Relaxed structures: GeI2 on GeH

In the stack, the two sheets are strained by up to about 3% to share a cell.

The stack (Ge38H26I24), relaxed in r2SCAN+rVV10:
88
Lattice="14.5316 0 0 -7.2658 12.5847 0 0 0 24.2038" pbc="T T F"
H -0.001 0 7.003
H 10.619 0.968 7.006
H 6.707 1.936 7.007
H 2.794 2.905 7.006
H -1.119 3.873 7.006
H 9.501 4.84 7.007
H 5.589 5.808 7.007
H 1.676 6.776 7.006
H -2.235 7.745 7.006
H 8.384 8.712 7.005
H 4.471 9.679 7.005
H 0.559 10.648 7.006
H -3.352 11.617 7.005
Ge 0 0 8.54
Ge 10.618 0.965 8.544
Ge 6.704 1.936 8.546
Ge 2.792 2.907 8.544
Ge -1.118 3.871 8.544
Ge 9.503 4.838 8.546
Ge 5.59 5.811 8.546
Ge 1.677 6.778 8.545
Ge -2.234 7.744 8.545
Ge 8.387 8.713 8.543
Ge 4.472 9.68 8.543
Ge 0.557 10.647 8.545
Ge -3.354 11.617 8.543
Ge 8.38 0.32 9.274
Ge 4.466 1.293 9.271
Ge 0.557 2.259 9.267
Ge 11.179 3.222 9.273
Ge 7.266 4.195 9.276
Ge 3.353 5.167 9.274
Ge -0.558 6.13 9.273
Ge 10.065 7.098 9.271
Ge 6.152 8.069 9.269
Ge 2.236 9.036 9.272
Ge -1.678 10.004 9.27
Ge -5.588 10.972 9.262
Ge 5.03 11.937 9.266
H 8.383 0.321 10.814
H 4.468 1.295 10.809
H 0.553 2.259 10.804
H 11.176 3.224 10.813
H 7.267 4.195 10.816
H 3.352 5.163 10.814
H -0.56 6.131 10.813
H 10.065 7.101 10.81
H 6.153 8.065 10.807
H 2.237 9.032 10.812
H -1.675 10.007 10.81
H -5.588 10.974 10.797
H 5.029 11.933 10.803
I 5.157 0.163 13.692
I 12.421 0.179 13.702
I 1.531 2.267 13.699
I 8.788 2.269 13.684
I -2.109 4.367 13.687
I 5.155 4.364 13.685
I 1.522 6.464 13.684
I 8.78 6.459 13.69
I -2.114 8.553 13.689
I 5.146 8.564 13.696
I -5.748 10.652 13.711
I 1.519 10.66 13.686
Ge 0.311 0.171 15.46
Ge 7.577 0.17 15.456
Ge 3.942 2.268 15.457
Ge 11.208 2.267 15.457
Ge 0.309 4.367 15.457
Ge 7.576 4.366 15.456
Ge -3.321 6.463 15.456
Ge 3.944 6.463 15.456
Ge 0.31 8.559 15.455
Ge 7.576 8.559 15.459
Ge -3.322 10.659 15.459
Ge 3.942 10.657 15.458
I 2.732 0.169 17.217
I 9.998 0.171 17.218
I -0.9 2.268 17.217
I 6.365 2.267 17.218
I 2.733 4.365 17.217
I 9.997 4.365 17.218
I -0.901 6.462 17.216
I 6.364 6.462 17.218
I -4.535 8.559 17.217
I 2.732 8.56 17.216
I -0.901 10.657 17.217
I 6.364 10.658 17.217
